Relaxed structures: Fm-3m ScAs(100) on P-6m2 WC(10-10)

5 cells of ScAs(100) on 9 of WC(10-10), with [031] along [0001]; the film is strained by +0.8% and −1.7% in the plane and +0.4% along its normal. The learned potential PET-MAD placed the film on the substrate, for up to three pairs of terminations. DFT then relaxed up to 6 Å on each side of the interface, with the rest of the substrate held and the rest of the film rigid, and the same atoms of each slab alone.

The interface (25 As, 45 C, 25 Sc and 45 W atoms), relaxed in r2SCAN+rVV10:
140
Lattice="8.4986 0 0 0 8.7147 0 0 0 38.4" pbc="T T F"
W 2.83 0 7.308
W 5.663 0 7.308
W 8.496 0 7.308
W 2.83 2.904 7.308
W 5.663 2.904 7.308
W 8.496 2.904 7.308
W 2.83 5.809 7.308
W 5.663 5.809 7.308
W 8.496 5.809 7.308
C 1.413 1.452 8.034
C 4.246 1.452 8.034
C 7.079 1.452 8.034
C 1.413 4.357 8.034
C 4.246 4.357 8.034
C 7.079 4.357 8.034
C 1.413 7.262 8.034
C 4.246 7.262 8.034
C 7.079 7.262 8.034
W 2.831 1.452 9.739
W 5.664 1.452 9.739
W 8.497 1.452 9.739
W 2.831 4.357 9.739
W 5.664 4.357 9.739
W 8.497 4.357 9.739
W 2.831 7.262 9.739
W 5.664 7.262 9.739
W 8.497 7.262 9.739
C 1.411 0 10.595
C 4.244 0 10.595
C 7.077 0 10.595
C 1.411 2.905 10.595
C 4.244 2.905 10.595
C 7.077 2.905 10.595
C 1.411 5.81 10.595
C 4.244 5.81 10.595
C 7.077 5.81 10.595
W 0 0 12.269
W 2.833 0 12.269
W 5.666 0 12.269
W 0 2.905 12.269
W 2.833 2.905 12.269
W 5.666 2.905 12.269
W 0 5.81 12.269
W 2.833 5.81 12.269
W 5.666 5.81 12.269
C 1.416 1.452 13.107
C 4.249 1.452 13.107
C 7.082 1.452 13.107
C 1.416 4.357 13.107
C 4.249 4.357 13.107
C 7.082 4.357 13.107
C 1.416 7.262 13.107
C 4.249 7.262 13.107
C 7.082 7.262 13.107
W 0.003 1.453 14.791
W 2.83 1.452 14.791
W 5.666 1.452 14.781
W 0 4.359 14.784
W 2.833 4.352 14.784
W 5.665 4.354 14.778
W 0 7.267 14.784
W 2.833 7.261 14.784
W 5.666 7.265 14.778
C 4.239 0.001 15.609
C 7.083 0.007 15.62
C 1.414 2.909 15.639
C 4.249 2.898 15.62
C 7.093 2.904 15.609
C 1.417 5.81 15.618
C 4.257 5.808 15.602
C 7.075 5.812 15.602
C 1.419 8.71 15.639
W 2.833 0.011 17.318
W 0 2.894 17.318
W 2.828 2.909 17.319
W 5.67 2.929 17.267
W 2.854 5.803 17.267
W 5.666 5.81 17.321
W 8.478 5.817 17.267
W 0.005 8.711 17.319
W 5.662 8.691 17.267
C 1.417 1.452 18.018
C 4.271 4.324 17.97
C 7.125 4.383 17.956
C 4.207 7.236 17.956
C 7.061 7.296 17.969
C 7.06 1.446 18.079
C 4.272 1.459 18.08
C 1.413 4.38 18.119
C 1.42 7.239 18.119
As 4.07 0.734 19.961
As 7.262 2.169 19.961
As 2.13 4.14 19.997
As 0.704 7.478 19.997
Sc 4.673 3.377 20.12
Sc 8.05 4.772 20.082
Sc 3.281 6.846 20.082
Sc 6.659 8.241 20.12
Sc 1.417 1.452 20.183
As 5.666 5.809 20.274
As 4.788 3.206 22.84
As 8.201 4.908 22.841
As 3.131 6.71 22.841
As 6.544 8.412 22.84
Sc 3.98 0.614 22.874
As 1.417 1.452 22.868
Sc 7.352 2.289 22.874
Sc 2.224 4.083 22.863
Sc 5.666 5.809 22.895
Sc 0.609 7.535 22.863
As 3.966 0.58 25.585
Sc 1.417 1.452 25.585
As 7.366 2.323 25.585
Sc 4.816 3.194 25.585
As 2.267 4.066 25.585
Sc 8.216 4.937 25.585
As 5.666 5.809 25.585
Sc 3.116 6.68 25.585
As 0.567 7.552 25.585
Sc 6.516 8.423 25.585
Sc 3.967 0.583 28.328
As 1.416 1.452 28.307
Sc 7.367 2.325 28.328
As 4.816 3.195 28.307
Sc 2.268 4.068 28.328
As 8.215 4.938 28.307
Sc 5.667 5.811 28.328
As 3.116 6.681 28.307
Sc 0.568 7.554 28.328
As 6.516 8.424 28.307
Sc 1.417 1.458 30.95
Sc 4.816 3.201 30.95
Sc 8.216 4.944 30.95
Sc 3.116 6.686 30.95
Sc 6.516 8.429 30.95
As 3.969 0.584 31.136
As 7.368 2.327 31.136
As 2.269 4.069 31.136
As 5.668 5.812 31.136
As 0.569 7.555 31.136

The strained slab of Fm-3m ScAs(100) alone (25 As and 25 Sc atoms), relaxed in r2SCAN+rVV10:
50
Lattice="8.4986 0 0 0 8.7147 0 0 0 25.6" pbc="T T F"
As 3.97 0.583 7.244
As 7.37 2.326 7.244
As 2.271 4.069 7.244
As 5.67 5.812 7.244
As 0.571 7.555 7.244
Sc 1.421 1.455 7.435
Sc 4.82 3.198 7.435
Sc 8.22 4.94 7.435
Sc 3.121 6.683 7.435
Sc 6.52 8.427 7.435
Sc 3.97 0.582 10.043
Sc 7.37 2.325 10.043
Sc 2.27 4.068 10.043
Sc 5.67 5.811 10.043
Sc 0.571 7.553 10.043
As 1.421 1.453 10.086
As 4.82 3.196 10.086
As 8.219 4.939 10.086
As 3.12 6.682 10.086
As 6.52 8.425 10.086
As 3.97 0.58 12.801
Sc 1.42 1.452 12.801
As 7.369 2.323 12.801
Sc 4.82 3.195 12.801
As 2.27 4.066 12.801
Sc 8.219 4.938 12.801
As 5.67 5.809 12.801
Sc 3.12 6.681 12.801
As 0.57 7.552 12.801
Sc 6.519 8.423 12.801
Sc 3.971 0.583 15.544
As 1.42 1.453 15.523
Sc 7.37 2.326 15.544
As 4.819 3.196 15.523
Sc 2.271 4.069 15.544
As 8.219 4.938 15.523
Sc 5.67 5.811 15.544
As 3.12 6.681 15.523
Sc 0.571 7.554 15.544
As 6.519 8.424 15.523
Sc 1.42 1.458 18.166
Sc 4.82 3.201 18.166
Sc 8.219 4.944 18.166
Sc 3.12 6.687 18.166
Sc 6.52 8.43 18.166
As 3.972 0.584 18.351
As 7.372 2.327 18.351
As 2.272 4.07 18.351
As 5.672 5.813 18.351
As 0.573 7.555 18.351
